Relaxed point defects in Sc5ZrN4 (C2/m)

Each is one defect in a periodic cell, named by the atoms that it adds and removes. Nearby atoms may have rearranged, and its site needn't be the most stable one. Unless it was free, the lattice is the bulk crystal's, which may come from another functional.

O in place of one N atom (N23OSc30Zr6), relaxed in r2SCAN:
60
Lattice="5.4619 -4.8204 6.3061 5.4619 4.8204 6.3061 -13.9509 0 -0.0082" pbc="T T T"
Sc -9.535 0 1.167
O -7.354 0 1.552
Sc 1.793 -1.606 2.21
Sc -5.159 0 2.21
Sc 1.793 1.606 2.21
N -9.947 -1.601 2.593
N -2.988 0 2.597
N -9.947 1.601 2.593
Zr -7.74 -1.652 3.183
Zr -0.761 0 3.154
Zr -7.74 1.652 3.183
N -5.518 -1.601 3.694
N 1.465 0 3.703
N -5.518 1.601 3.694
Sc -3.314 -1.607 4.089
Sc -10.283 0 4.092
Sc -3.314 1.607 4.089
N -8.11 -3.204 4.745
N -8.105 0 4.732
N -8.11 3.204 4.745
N -1.138 -1.609 4.751
N -1.138 1.609 4.751
Sc -5.931 -3.219 5.138
Sc 1.042 -1.605 5.138
Sc -5.941 0 5.136
Sc 1.042 1.605 5.138
Sc -5.931 3.219 5.138
Sc -1.505 -3.175 6.265
Sc 5.46 -1.606 6.313
Sc -1.515 0 6.305
Sc 5.46 1.606 6.313
Sc -1.505 3.175 6.265
Sc 2.913 -3.212 7.468
Sc -4.063 -1.606 7.463
Sc 2.91 0 7.473
Sc -4.063 1.606 7.463
Sc 2.913 3.212 7.468
N 5.083 -3.214 7.86
N -1.89 -1.626 7.852
N 5.083 0 7.858
N -1.89 1.626 7.852
N 5.083 3.214 7.86
Sc 0.28 -1.605 8.511
Sc 7.256 0 8.516
Sc 0.28 1.605 8.511
N 2.483 -1.607 8.903
N -4.493 0 8.896
N 2.483 1.607 8.903
Zr -2.268 0 9.447
Zr 4.705 -1.605 9.456
Zr 4.705 1.605 9.456
N 6.927 -1.607 10.009
N -0.046 0 10.006
N 6.927 1.607 10.009
Sc -4.825 -1.604 10.391
Sc 2.152 0 10.402
Sc -4.825 1.604 10.391
N 4.321 0 11.076
Sc 6.498 0 11.447
Sc -3.027 0 12.596

One Zr vacancy (N24Sc30Zr5), relaxed in r2SCAN:
59
Lattice="5.4619 -4.8204 6.3061 5.4619 4.8204 6.3061 -13.9509 0 -0.0082" pbc="T T T"
Sc 0.012 0 0.039
Sc -9.548 0 1.171
N -7.388 0 1.562
Sc 1.743 -1.565 2.232
Sc -5.205 0 2.188
Sc 1.743 1.565 2.232
N -3.096 0 2.532
N -9.965 -1.608 2.604
N -9.965 1.608 2.604
Zr -7.732 -1.613 3.147
Zr -7.732 1.613 3.147
N -5.499 -1.608 3.69
N -5.499 1.608 3.69
N 1.582 0 3.77
Sc -3.256 -1.565 4.07
Sc -10.259 0 4.106
Sc -3.256 1.565 4.07
N -8.101 -3.22 4.733
N -8.076 0 4.732
N -8.101 3.22 4.733
N -1.174 -1.714 4.845
N -1.174 1.714 4.845
Sc -5.921 -3.214 5.127
Sc 0.958 -1.559 5.107
Sc -5.917 0 5.123
Sc 0.958 1.559 5.107
Sc -5.921 3.214 5.127
Sc -1.539 -3.224 6.319
Sc -8.464 -1.596 6.281
Sc -1.525 0 6.263
Sc -8.464 1.596 6.281
Sc -1.539 3.224 6.319
Sc 2.991 -3.261 7.502
Sc -4.082 -1.606 7.473
Sc 2.914 0 7.459
Sc -4.082 1.606 7.473
Sc 2.991 3.261 7.502
N 5.123 -3.106 7.763
N 5.123 3.106 7.763
N -1.902 -1.6 7.867
N 5.085 0 7.879
N -1.902 1.6 7.867
Sc 0.294 -1.611 8.5
Sc 7.261 0 8.524
Sc 0.294 1.611 8.5
N 2.511 -1.633 8.902
N -4.496 0 8.911
N 2.511 1.633 8.902
Zr 4.705 -1.618 9.457
Zr -2.27 0 9.453
Zr 4.705 1.618 9.457
N 6.899 -1.633 10.012
N -0.044 0 9.995
N 6.899 1.633 10.012
Sc -4.835 -1.611 10.406
Sc 2.149 0 10.391
Sc -4.835 1.611 10.406
N 4.325 0 11.035
Sc 6.496 0 11.455

One N vacancy (N23Sc30Zr6), relaxed in r2SCAN:
59
Lattice="5.4619 -4.8204 6.3061 5.4619 4.8204 6.3061 -13.9509 0 -0.0082" pbc="T T T"
Sc -9.639 0 1.15
Sc 1.785 -1.614 2.213
Sc -5.092 0 2.218
Sc 1.785 1.614 2.213
N -9.966 -1.611 2.598
N -2.971 0 2.599
N -9.966 1.611 2.598
Zr -7.747 -1.661 3.188
Zr -0.756 0 3.159
Zr -7.747 1.661 3.188
N -5.508 -1.603 3.694
N 1.466 0 3.707
N -5.508 1.603 3.694
Sc -3.309 -1.613 4.092
Sc -10.274 0 4.084
Sc -3.309 1.613 4.092
N -8.115 -3.203 4.748
N -1.134 -1.603 4.741
N -8.107 0 4.745
N -1.134 1.603 4.741
N -8.115 3.203 4.748
Sc -5.936 -3.217 5.131
Sc 1.048 -1.603 5.138
Sc -5.942 0 5.12
Sc 1.048 1.603 5.138
Sc -5.936 3.217 5.131
Sc -1.51 -3.145 6.235
Sc -1.51 3.145 6.235
Sc 5.462 -1.601 6.308
Sc -1.517 0 6.307
Sc 5.462 1.601 6.308
Sc 2.929 -3.206 7.463
Sc -4.059 -1.621 7.46
Sc 2.909 0 7.476
Sc -4.059 1.621 7.46
Sc 2.929 3.206 7.463
N -1.887 -1.629 7.844
N -1.887 1.629 7.844
N 5.086 -3.216 7.863
N 5.079 0 7.862
N 5.086 3.216 7.863
Sc 0.273 -1.62 8.507
Sc 7.253 0 8.524
Sc 0.273 1.62 8.507
N 2.485 -1.605 8.9
N -4.497 0 8.896
N 2.485 1.605 8.9
Zr -2.271 0 9.437
Zr 4.706 -1.599 9.457
Zr 4.706 1.599 9.457
N 6.924 -1.601 10.014
N -0.047 0 10.002
N 6.924 1.601 10.014
Sc -4.827 -1.6 10.39
Sc 2.15 0 10.414
Sc -4.827 1.6 10.39
N 4.314 0 11.08
Sc 6.479 0 11.468
Sc -3.019 0 12.591
